Relaxed crystal structures

Rb2Ag4S3 (C2/m), relaxed in r2SCAN:
{"group": "C2/m", "cell": {"a": 18.088, "b": 4.3, "c": 11.852, "beta": 108.36}, "sites": [["Rb", "4i", 0.1688, 0, 0.3408], ["Rb", "4i", 0.3113, 0, 0.158], ["Ag", "4i", 0.0841, 0, 0.5835], ["Ag", "4i", 0.0873, 0, 0.0083], ["Ag", "4i", 0.4812, 0, 0.8687], ["Ag", "4i", 0.4881, 0, 0.6258], ["S", "4i", 0.0326, 0, 0.7746], ["S", "4i", 0.3469, 0, 0.8928], ["S", "4i", 0.3615, 0, 0.4595]]}

RbYS2 (R-3m), relaxed in r2SCAN:
{"group": "R-3m", "cell": {"a": 4.066, "c": 22.968}, "sites": [["Rb", "3a", 0, 0, 0], ["Y", "3b", 0, 0, 0.5], ["S", "6c", 0, 0, 0.2309]]}

RbY2AsS2 (P-3m1), relaxed in r2SCAN:
{"group": "P-3m1", "cell": {"a": 4.09, "c": 11.019}, "sites": [["Rb", "1a", 0, 0, 0], ["S", "2d", "1/3", "2/3", 0.2133], ["Y", "2d", "2/3", "1/3", 0.3445], ["As", "1b", 0, 0, 0.5]]}

RbLuS2 (R-3m), relaxed in r2SCAN:
{"group": "R-3m", "cell": {"a": 3.975, "c": 22.915}, "sites": [["Rb", "3a", 0, 0, 0], ["Lu", "3b", 0, 0, 0.5], ["S", "6c", 0, 0, 0.2297]]}

RbLu2AsS2 (P-3m1), relaxed in r2SCAN:
{"group": "P-3m1", "cell": {"a": 3.992, "c": 10.925}, "sites": [["Rb", "1a", 0, 0, 0], ["S", "2d", "1/3", "2/3", 0.2172], ["Lu", "2d", "2/3", "1/3", 0.3471], ["As", "1b", 0, 0, 0.5]]}

Rb2Lu3AsS4 (R-3m), relaxed in r2SCAN:
{"group": "R-3m", "cell": {"a": 3.988, "c": 55.674}, "sites": [["As", "3a", 0, 0, 0], ["Lu", "6c", 0, 0, 0.3033], ["Lu", "3b", 0, 0, 0.5], ["S", "6c", 0, 0, 0.3889], ["S", "6c", 0, 0, 0.1925], ["Rb", "6c", 0, 0, 0.0982]]}

RbLaS2 (R-3m), relaxed in r2SCAN:
{"group": "R-3m", "cell": {"a": 4.317, "c": 22.968}, "sites": [["Rb", "3a", 0, 0, 0], ["La", "3b", 0, 0, 0.5], ["S", "6c", 0, 0, 0.2331]]}

Rb2Lu3SbS4 (R-3m), relaxed in r2SCAN:
{"group": "R-3m", "cell": {"a": 4.052, "c": 56.402}, "sites": [["Sb", "3a", 0, 0, 0], ["Lu", "6c", 0, 0, 0.3], ["Lu", "3b", 0, 0, 0.5], ["S", "6c", 0, 0, 0.3911], ["S", "6c", 0, 0, 0.1918], ["Rb", "6c", 0, 0, 0.0997]]}
